Relaxed surfaces of NbMo2Hf2C4 (C2/m)

Miller indices refer to the conventional cell with roughly a = 10.6 Å, b = 3.1 Å, c = 7.9 Å, beta = 123.2°. A slab's termination, or an adsorbate's site, needn't be the most stable one. Unless it was free, the lattice is the bulk crystal's, which may come from another functional.

A (31-2) slab (16 C, 8 Hf, 8 Mo and 4 Nb atoms), relaxed in RPBE:
36
Lattice="6.9205 0 0 -0.3385 7.2042 0 0 0 22.3113" pbc="T T F"
C 2.075 0.602 7.649
C 3.418 3.557 7.601
C 4.671 6.446 7.603
Hf 4.193 1.373 7.742
Mo 5.28 4.502 7.739
C 0.434 4.919 7.687
Hf 1.277 2.768 7.817
Nb 2.577 5.687 7.856
Mo -0.157 6.913 7.974
Mo 4.595 6.531 9.831
C 4.234 1.351 9.963
C 1.37 2.727 10.008
Hf 3.53 3.528 10.008
C 2.597 5.649 9.965
C -0.251 7.016 10.031
Nb 2.166 0.596 10.068
Hf 0.46 4.835 10.091
Mo 6.289 1.846 10.198
Mo 4.197 1.423 12.113
Nb 1.399 2.673 12.243
Hf 2.766 5.638 12.22
C 2.195 0.542 12.303
C 6.251 1.918 12.349
C 3.477 3.457 12.28
C 0.63 4.824 12.346
Hf -0.304 6.946 12.304
Mo 5.552 3.942 12.48
Mo 3.383 3.56 14.338
Hf 2.288 0.501 14.494
Nb 0.649 4.786 14.455
Hf 6.292 1.896 14.57
C 2.792 5.554 14.624
Mo 4.867 5.972 14.573
C 1.49 2.667 14.663
C 5.476 4.027 14.709
C -0.192 6.916 14.71

A (31-2) slab with H added as an adsorbate (16 C, 1 H, 8 Hf, 8 Mo and 4 Nb atoms), relaxed in RPBE with the first 18 atoms held:
37
Lattice="6.9205 0 0 -0.3385 7.2042 0 0 0 22.3113" pbc="T T F"
C 2.075 0.602 6.399
C 3.418 3.557 6.351
C 0.434 4.919 6.437
C 4.671 6.446 6.353
Hf 4.193 1.373 6.492
Mo 5.28 4.502 6.489
Hf 1.277 2.768 6.567
Nb 2.577 5.687 6.606
Mo -0.157 6.913 6.724
Mo 4.595 6.531 8.581
C 4.234 1.351 8.713
C 2.597 5.649 8.715
Nb 2.166 0.596 8.818
C 1.37 2.727 8.758
Hf 3.53 3.528 8.758
Hf 0.46 4.835 8.841
C -0.251 7.016 8.781
Mo 6.289 1.846 8.948
Mo 4.194 1.426 10.839
Nb 1.398 2.666 11
C 3.477 3.461 11.026
Hf 2.772 5.638 10.965
C 2.199 0.538 11.06
C 6.247 1.902 11.112
C 0.627 4.816 11.101
Hf -0.303 6.935 11.058
Mo 5.555 3.918 11.245
Mo 3.391 3.583 13.082
Hf 2.324 0.486 13.247
Nb 0.619 4.769 13.206
Hf 6.29 1.837 13.34
C 2.781 5.521 13.347
C 1.508 2.659 13.411
Mo 4.858 6.007 13.386
C 5.474 3.996 13.471
C -0.131 6.889 13.455
H 4.569 0.539 14.023

A (31-2) slab with H added as an adsorbate (16 C, 1 H, 8 Hf, 8 Mo and 4 Nb atoms), relaxed in RPBE with the first 18 atoms held:
37
Lattice="6.9205 0 0 -0.3385 7.2042 0 0 0 22.3113" pbc="T T F"
C 2.075 0.602 6.399
C 3.418 3.557 6.351
C 0.434 4.919 6.437
C 4.671 6.446 6.353
Hf 4.193 1.373 6.492
Mo 5.28 4.502 6.489
Hf 1.277 2.768 6.567
Nb 2.577 5.687 6.606
Mo -0.157 6.913 6.724
Mo 4.595 6.531 8.581
C 4.234 1.351 8.713
C 2.597 5.649 8.715
Nb 2.166 0.596 8.818
C 1.37 2.727 8.758
Hf 3.53 3.528 8.758
Hf 0.46 4.835 8.841
C -0.251 7.016 8.781
Mo 6.289 1.846 8.948
Mo 4.185 1.433 10.831
Nb 1.397 2.675 10.996
C 3.478 3.45 11.043
Hf 2.773 5.637 10.98
C 2.199 0.542 11.066
C 6.241 1.913 11.102
C 0.641 4.822 11.104
Hf -0.299 6.942 11.054
Mo 5.55 3.945 11.224
Mo 3.407 3.493 13.119
Nb 0.685 4.777 13.205
Hf 2.281 0.517 13.255
Hf 6.291 1.891 13.314
Mo 4.861 5.936 13.319
C 1.446 2.67 13.405
C 5.507 4.036 13.435
C 2.798 5.557 13.383
C -0.206 6.904 13.459
H 4.016 1.781 13.8

A (31-2) slab with N added as an adsorbate (16 C, 8 Hf, 8 Mo, 1 N and 4 Nb atoms), relaxed in RPBE with the first 18 atoms held:
37
Lattice="6.9205 0 0 -0.3385 7.2042 0 0 0 22.3113" pbc="T T F"
C 2.075 0.602 6.399
C 3.418 3.557 6.351
C 0.434 4.919 6.437
C 4.671 6.446 6.353
Hf 4.193 1.373 6.492
Mo 5.28 4.502 6.489
Hf 1.277 2.768 6.567
Nb 2.577 5.687 6.606
Mo -0.157 6.913 6.724
Mo 4.595 6.531 8.581
C 4.234 1.351 8.713
C 2.597 5.649 8.715
Nb 2.166 0.596 8.818
C 1.37 2.727 8.758
Hf 3.53 3.528 8.758
Hf 0.46 4.835 8.841
C -0.251 7.016 8.781
Mo 6.289 1.846 8.948
Mo 4.212 1.448 10.924
Nb 1.38 2.685 10.99
C 3.477 3.462 11.022
Hf 2.771 5.629 10.963
Hf -0.298 6.935 11.047
C 2.204 0.55 11.051
C 6.265 1.925 11.09
C 0.647 4.829 11.098
Mo 5.568 3.959 11.214
Mo 3.446 3.489 13.071
Hf 2.314 0.53 13.238
Nb 0.666 4.781 13.198
N 4.219 1.342 13.326
Hf 6.254 1.886 13.302
C 2.781 5.518 13.35
Mo 4.84 5.969 13.32
C 1.503 2.697 13.376
C 5.518 4.071 13.448
C -0.243 6.895 13.432
